Relaxed structures: amorphous Si77Y23 oxynitride with 34% N

A learned potential made each cell by melting and quenching, and DFT then relaxed it at 0 K.

A cell of the glass, with its volume free (N21O40Si29Y9), relaxed in r2SCAN+rVV10:
99
Lattice="10.7684 0 0 0 10.7684 0 0 0 10.7684" pbc="T T T"
Y 6.569 3.709 0.161
O 8.916 6.612 0.192
O 5.817 6.004 0.296
O 2.998 2.343 0.442
O 9.023 4.054 0.413
Si 2.396 3.881 0.551
O 7.939 1.736 0.658
Y 5.846 9.652 0.81
O 3.812 10.712 0.844
N 8.616 9.269 0.851
O 1.315 7.488 1.171
Si 8.981 5.446 1.319
Y 1.649 0.609 1.498
O 7.48 5.379 2.029
Si 5.953 6.212 1.996
Si 7.243 1.65 2.132
N 2.157 4.28 2.139
N 0.101 2.28 2.219
N 10.426 5.362 2.205
O 6.322 2.947 2.3
N 6.182 7.843 2.347
Si 9.445 9.231 2.251
O 6.416 0.271 2.515
Si 0.659 6.815 2.493
O 10.408 10.559 2.458
Si 0.533 3.86 2.639
N 4.762 5.406 2.844
N 10.212 7.928 3.094
Si 10.028 1.263 3.245
Si 3.136 5.14 3.318
O 2.58 0.546 3.373
N 8.328 1.374 3.4
O 8.216 9.409 3.45
N 1.781 6.358 3.822
Si 6.886 8.264 3.789
Si 7.328 0.011 4.057
N 0.535 3.881 4.32
Y 5.507 3.597 4.418
N 3.352 4.09 4.646
N 6.143 9.575 4.612
Si 3.326 0.973 4.709
O 4.82 1.583 4.695
N 7.89 7.141 4.686
Si 9.589 7.708 4.698
O 10.509 0.84 4.793
Si 0.677 5.457 5.015
Si 1.935 3.428 5.302
O 8.04 0.132 5.609
O 2.293 1.878 5.634
O 9.883 9.099 5.595
O 3.575 10.302 5.563
N 10.449 6.639 5.652
Si 9.634 10.7 5.782
Si 5.118 9.719 5.949
O 5.866 5.802 6.058
Si 7.463 6.248 6.12
Y 2.391 8.405 6.113
O 6.74 2.885 6.429
N 1.228 4.598 6.426
N 4.629 8.24 6.503
O 3.208 6.279 6.566
O 8.29 4.913 6.679
O 9.502 2.559 7.03
Si 4.763 6.682 6.955
O 5.865 10.521 7.13
Si 8.05 3.346 7.301
O 7.786 7.278 7.304
O 9.818 0.08 7.406
Si 2.119 5.447 7.504
Y 9.885 6.451 7.944
Y 7.743 9.435 7.863
O 2.067 9.475 7.926
O 1.175 1.316 8.007
Si 10.355 1.548 8.018
Y 5.671 1.688 8.16
O 2.971 4.327 8.258
O 1.428 6.661 8.363
N 4.866 6.296 8.636
Si 2.126 0.166 8.724
N 7.597 2.944 8.933
O 10.04 4.595 8.853
N 3.645 0.85 8.951
O 9.427 8.318 9.104
O 7.583 0.319 9.204
Si 4.14 4.844 9.231
O 5.161 3.663 9.293
N 9.959 1.903 9.655
Si 8.275 1.628 9.811
N 6.841 8.252 9.844
Si 5.511 7.229 9.943
Si 10.206 3.594 10.07
Y 2.11 8.202 10.07
O 1.51 10.379 10.183
Si 8.477 8.123 10.441
O 4.293 8.157 10.523
Si 4.018 1.165 10.557
O 5.587 1.542 10.621
O 0.941 3.791 10.623
O 3.346 5.022 10.647

A cell of the glass, with its volume free (N21O40Si29Y9), relaxed in r2SCAN+rVV10:
99
Lattice="10.6765 0 0 0 10.6765 0 0 0 10.6765" pbc="T T T"
O 0.882 6.128 0.29
Y 6.095 5.958 0.521
O 7.751 7.621 0.749
N 10.205 0.136 1.029
Si 4.195 0.708 0.989
O 3.122 3.29 1.021
N 4.794 9.775 0.984
O 2.559 0.619 1.106
O 2.629 7.931 1.253
Y 9.316 6.206 1.442
O 8.214 2.387 1.505
Si 1.612 6.694 1.583
Y 1.083 2.184 1.657
O 5.552 4.339 1.822
Si 4.1 8.503 1.805
Si 8.935 0.722 1.968
O 5.028 7.221 2.005
O 4.815 1.738 2.12
Si 4.361 3.309 2.115
O 2.406 5.464 2.299
Y 1.307 9.647 2.427
N 0.335 7.347 2.52
O 7.716 10.569 2.604
N 9.71 4.405 2.921
Si 8.777 3.035 3.001
O 7.579 6.281 3.005
O 9.713 1.644 3.13
O 3.466 9.307 3.092
O 1.609 0.799 3.599
N 3.863 3.891 3.722
Si 2.283 4.625 3.697
Y 5.324 5.912 3.835
O 7.546 2.962 4.014
N 1.209 3.283 4.01
Si 7.244 10.021 4.146
Si 0.359 7.262 4.23
O 8.015 8.591 4.252
O 5.662 9.631 4.292
Si 10.606 4.499 4.386
Si 7.959 6.975 4.427
N 1.238 5.697 4.625
Si 4.178 8.974 4.574
N 0.961 8.751 4.692
N 3.98 7.332 4.766
Si 1.622 1.757 4.904
N 9.572 6.575 4.99
N 7.733 0.472 5.298
Si 7.112 2.019 5.319
O 5.503 2.196 5.264
Si 4.234 3.159 5.281
O 6.828 6.355 5.442
O 3.273 9.908 5.573
O 2.978 2.248 5.675
O 9.911 3.817 5.666
Si 1.647 9.772 5.858
N 1.018 0.707 6.218
O 4.391 4.511 6.157
Y 2.506 6.853 6.394
O 7.599 3.002 6.572
Si 9.476 6.791 6.75
Si 8.943 3.818 6.939
O 8.788 8.195 7.019
O 1.579 8.841 7.22
O 0.268 6.47 7.379
Y 5.906 5.422 7.454
N 8.517 5.39 7.481
O 4.42 6.971 7.481
Y 8.426 10.319 7.482
O 6.594 0.704 7.925
Si 1.28 0.93 7.981
O 9.731 3.091 8.121
N 1.686 2.402 8.626
O 5.492 3.197 8.618
O 2.404 10.625 8.558
O 10.487 0.416 8.682
N 2.139 7.15 8.871
Si 2.158 9.001 8.873
Si 6.15 1.746 9.048
O 1.102 4.703 8.992
Si 3.841 7.059 9.032
Si 0.346 3.246 9.141
O 7.267 6.896 9.134
Si 8.459 5.747 9.169
Si 0.734 6.281 9.185
N 3.823 8.769 9.347
Y 3.491 3.557 9.479
O 6.354 9.147 9.537
O 9.792 6.578 9.58
N 8.874 9.404 9.598
N 4.512 5.662 9.699
O 7.594 2.079 9.816
Si 4.972 9.84 9.946
N 4.902 0.949 10.034
Si 7.683 8.37 9.995
O 0.947 9.181 10.064
Si 10.272 10.119 10.079
N 8.064 4.706 10.446
Si 8.591 3.073 10.618
N 10.294 2.98 10.65

A cell of the glass, with its volume free (N21O40Si29Y9), relaxed in r2SCAN+rVV10:
99
Lattice="10.8712 0 0 0 10.8712 0 0 0 10.8712" pbc="T T T"
Si 4.322 4.924 0.175
O 3.442 6.303 0.229
O 4.96 8.375 0.237
Y 7.327 4.015 0.278
Si 10.444 4.134 0.641
N 10.5 7.968 0.86
O 0.946 4.874 0.997
O 3.385 1.522 1.121
O 6.064 10.353 1.073
Si 6.532 1.001 1.214
O 10.243 10.715 1.216
N 9.105 4.975 1.471
Y 1.52 6.878 1.479
N 10.016 2.686 1.573
O 5.172 4.606 1.575
Si 5.422 9.013 1.712
O 7.989 0.944 1.961
Si 9.608 1.122 2.014
Si 10.769 9.263 2.003
N 1.547 9.58 1.97
Y 8.588 7.218 2.05
N 6.436 7.957 2.462
N 5.581 1.723 2.576
Si 3.844 2.016 2.595
O 4.125 9.412 2.6
Si 9.358 3.799 2.763
Si 2.676 9.965 3.098
N 3.354 3.521 3.173
Si 4.651 4.573 3.186
O 2.987 0.843 3.411
N 10.036 8.673 3.379
N 7.927 3.226 3.503
O 10.078 0.959 3.562
O 1.783 6.416 3.583
O 4.723 6.105 3.659
Si 6.148 6.997 3.814
Si 6.544 2.291 3.869
O 10.37 4.172 3.935
N 7.529 6.004 3.886
O 5.765 3.854 4.249
Y 1.534 4.455 4.442
Si 7.405 4.532 4.558
N 2.301 9.84 4.746
O 8.06 9.352 4.931
Si 9.653 8.932 4.999
Si 2.581 0.581 5.108
Si 10.468 1.016 5.108
O 6.03 7.724 5.244
O 1.168 1.473 5.312
Y 1.72 7.724 5.331
N 6.683 1.57 5.442
O 10.256 10.391 5.727
Si 6.892 8.878 5.944
N 3.858 1.164 5.987
O 9.44 1.941 5.967
O 7.668 3.972 6.062
N 10.237 7.822 6.102
O 5.732 9.993 6.148
O 2.812 3.969 6.242
Si 5.424 0.67 6.302
O 3.543 7.338 6.333
Si 7.919 2.392 6.397
N 1.069 5.894 6.616
O 9.616 5.065 7.227
Si 10.446 6.528 7.155
Si 2.07 4.86 7.396
O 7.668 8.743 7.355
Si 4.246 6.773 7.619
Y 3.783 2.604 7.755
N 5.887 6.473 7.78
O 5.53 1.027 7.947
O 7.891 1.881 7.966
O 5.581 3.685 7.994
Y 9.305 10.525 7.953
O 1.53 3.551 8.349
O 3.272 5.551 8.286
Si 6.263 5.041 8.515
O 10.83 1.263 8.683
Si 9.368 5.104 8.846
O 4.16 7.96 8.831
N 10.148 6.666 8.958
Si 6.781 1.168 9.054
Si 0.408 2.701 9.244
N 7.779 4.859 9.212
Y 6.634 8.312 9.194
O 7.388 10.548 9.212
N 10.38 9.392 9.349
O 3.088 1.213 9.406
N 10.159 3.859 9.823
O 5.595 5.195 10.136
Si 9.856 7.969 10.091
Si 3.64 7.819 10.343
Y 1.077 10.421 10.355
O 3.487 3.664 10.509
O 8.233 7.796 10.55
O 2.234 8.473 10.546
N 6.569 1.876 10.608
Si 2.833 2.181 10.647
O 1.2 2.259 10.675

A cell of the glass, with its volume free (N21O40Si29Y9), relaxed in r2SCAN+rVV10:
99
Lattice="10.7738 0 0 0 10.7738 0 0 0 10.7738" pbc="T T T"
N 9.817 7.168 0.047
N 3.796 5.224 0.091
N 6.696 3.903 0.153
O 9.336 4.518 0.238
Si 4.928 6.477 0.175
Si 10.541 5.693 0.333
Y 10.24 0.812 0.63
O 7.172 10.1 0.864
Y 7.769 6.26 0.981
N 0.803 9.223 1.14
O 5.062 1.529 1.179
Y 4.822 3.87 1.644
O 5.686 6.108 1.609
O 3.108 10.47 1.641
O 10.54 5.833 2.043
Si 3.942 1.022 2.241
O 2.891 2.281 2.245
Si 7.713 9.543 2.234
O 8.271 8.02 2.263
Si 1.637 10.068 2.358
O 1.447 4.063 2.642
O 9.22 10.378 2.725
N 0.806 0.764 2.799
Y 10.428 8.062 2.893
Si 1.347 2.454 3.096
Si 0.748 5.337 3.293
N 10.216 2.59 3.419
O 3.886 7.065 3.35
N 6.623 9.732 3.508
O 1.416 6.765 3.648
N 4.368 0.7 3.837
Si 9.899 0.93 3.775
O 5.845 3.361 3.772
N 1.706 9.182 3.792
O 8.19 4.472 4.037
O 3.502 4.575 4.266
Si 2.779 7.907 4.292
Si 5.142 10.055 4.324
O 8.223 1.132 4.38
Si 9.567 3.663 4.559
Si 6.685 4.44 4.627
Si 4.218 6.033 4.573
O 1.964 2.465 4.692
N 10.619 5 4.681
O 5.83 5.812 4.739
Si 7.52 10.496 4.749
O 4.015 9.061 4.844
O 9.452 7.356 5.212
O 10.592 0.696 5.334
O 8.654 9.62 5.386
Y 2.123 0.051 5.47
Y 5.45 1.936 5.506
Si 2.784 3.669 5.467
N 3.209 6.836 5.729
O 6.157 10.614 5.673
Si 10.235 6.093 5.944
N 9.38 2.966 6.192
O 6.901 3.839 6.172
Si 8.615 8.296 6.325
O 1.823 4.585 6.372
N 3.973 3.147 6.477
O 3.894 0.428 6.697
Si 10.21 1.555 6.73
O 8.999 5.461 6.815
O 7.145 7.866 6.763
O 1.421 9.386 6.79
Si 2.19 6.094 6.893
N 0.651 6.802 6.913
Si 8.326 4.004 7.081
O 0.87 1.851 7.461
N 9.604 8.72 7.644
O 9.269 0.707 7.732
Si 0.552 8.374 7.699
Si 4.143 3.248 8.127
Si 3.963 0.494 8.294
O 2.801 5.996 8.408
O 5.196 4.424 8.452
O 4.984 1.838 8.573
Y 6.067 8.312 8.559
Si 9.031 10.062 8.578
N 7.883 3.915 8.709
O 7.402 10.047 8.781
Si 1.602 1.996 9.004
N 2.687 3.384 9.027
O 4.781 10.081 9.062
N 2.559 0.616 9.175
N 1.128 8.347 9.293
Si 6.444 4.737 9.413
Si 2.586 4.979 9.716
N 6.383 6.396 9.835
O 0.495 2.146 10.15
N 9.776 9.974 10.066
Y 6.442 0.785 10.3
Si 8.245 3.441 10.349
Y 2.806 9.387 10.289
O 1.102 5.193 10.4
Si 10.699 8.598 10.465
O 8.442 1.873 10.646
O 4.458 7.971 10.574
